Relaxed structures: Fm-3m ErAs(100) on Fm-3m NaBr(100)

1 cell of ErAs(100) on 1 of NaBr(100), with [01-1] along [011]; the film is strained by +2.6% and +2.6% in the plane and −0.5% along its normal. The learned potential PET-MAD placed the film on the substrate, for up to three pairs of terminations. DFT then relaxed up to 6 Å on each side of the interface, with the rest of the substrate held and the rest of the film rigid, and the same atoms of each slab alone.

The interface (5 As, 7 Br, 5 Er and 7 Na atoms), relaxed in r2SCAN+rVV10:
24
Lattice="4.165 0 0 0 4.165 0 0 0 46.08" pbc="T T F"
Br 2.084 2.077 6.885
Na 0.003 4.162 7.014
Na 2.091 2.085 9.876
Br 0 4.162 9.913
Na 0 0 12.846
Br 2.083 2.083 12.846
Br 0 0 15.791
Na 2.083 2.083 15.791
Na 0 0 18.736
Br 2.083 2.083 18.736
Br 0.008 0.014 21.706
Na 2.091 2.098 21.675
Br 2.096 2.106 24.641
Na 0.014 0.023 24.682
As 0.017 0.027 27.588
Er 2.099 2.11 27.654
Er 0.018 0.029 30.445
As 2.1 2.111 30.461
As 0.019 0.03 33.299
Er 2.101 2.112 33.299
Er 0.017 0.032 36.206
As 2.097 2.114 36.172
Er 2.097 2.117 38.985
As 0.017 0.033 39.125

The strained slab of Fm-3m ErAs(100) alone (5 As and 5 Er atoms), relaxed in r2SCAN+rVV10:
10
Lattice="4.165 0 0 0 4.165 0 0 0 25.6" pbc="T T F"
As 0.027 0.038 7.051
Er 2.109 2.12 7.213
Er 0.027 0.038 9.937
As 2.11 2.12 9.971
As 0.028 0.037 12.8
Er 2.11 2.119 12.8
Er 0.027 0.039 15.707
As 2.106 2.121 15.673
Er 2.106 2.124 18.486
As 0.026 0.04 18.626
